Relaxed crystal structures

LiH2SI (Pmma), relaxed in r2SCAN+D4:
{"group": "Pmma", "cell": {"a": 7.158, "b": 4.291, "c": 6.427}, "sites": [["Li", "2a", 0, 0, 0], ["H", "4k", 0.25, 0.227, 0.4361], ["S", "2e", 0.25, 0, 0.29], ["I", "2f", 0.25, 0.5, 0.8221]]}

Li3HS (Pm-3m), relaxed in r2SCAN+D4:
{"group": "Pm-3m", "cell": {"a": 3.776}, "sites": [["S", "1a", 0, 0, 0], ["H", "1b", 0.5, 0.5, 0.5], ["Li", "3c", 0, 0.5, 0.5]]}

LiH (Fm-3m), relaxed in r2SCAN+D4:
{"group": "Fm-3m", "cell": {"a": 3.986}, "sites": [["Li", "4a", 0, 0, 0], ["H", "4b", 0.5, 0.5, 0.5]]}

LiH (P63/mmc), relaxed in r2SCAN+D4:
{"group": "P6_3/mmc", "cell": {"a": 3.238, "c": 4.049}, "sites": [["Li", "2c", "1/3", "2/3", 0.25], ["H", "2d", "1/3", "2/3", 0.75]]}

H3SI (R3m), relaxed in r2SCAN+D4:
{"group": "R3m", "cell": {"a": 5.849, "c": 9.037}, "sites": [["S", "3a", 0, 0, 0], ["I", "3a", 0, 0, 0.5315], ["H", "9b", 0.1175, -0.1175, 0.0807]]}

H3SI (P63mc), relaxed in r2SCAN+D4:
{"group": "P6_3mc", "cell": {"a": 5.519, "c": 7.615}, "sites": [["S", "2a", 0, 0, 0], ["I", "2b", "1/3", "2/3", 0.2751], ["H", "6c", 0.1234, -0.1234, 0.0984]]}

H3SI (R3m), relaxed in r2SCAN:
{"group": "R3m", "cell": {"a": 5.86, "c": 9.461}, "sites": [["S", "3a", 0, 0, 0], ["I", "3a", 0, 0, 0.5285], ["H", "9b", 0.117, -0.117, 0.0773]]}
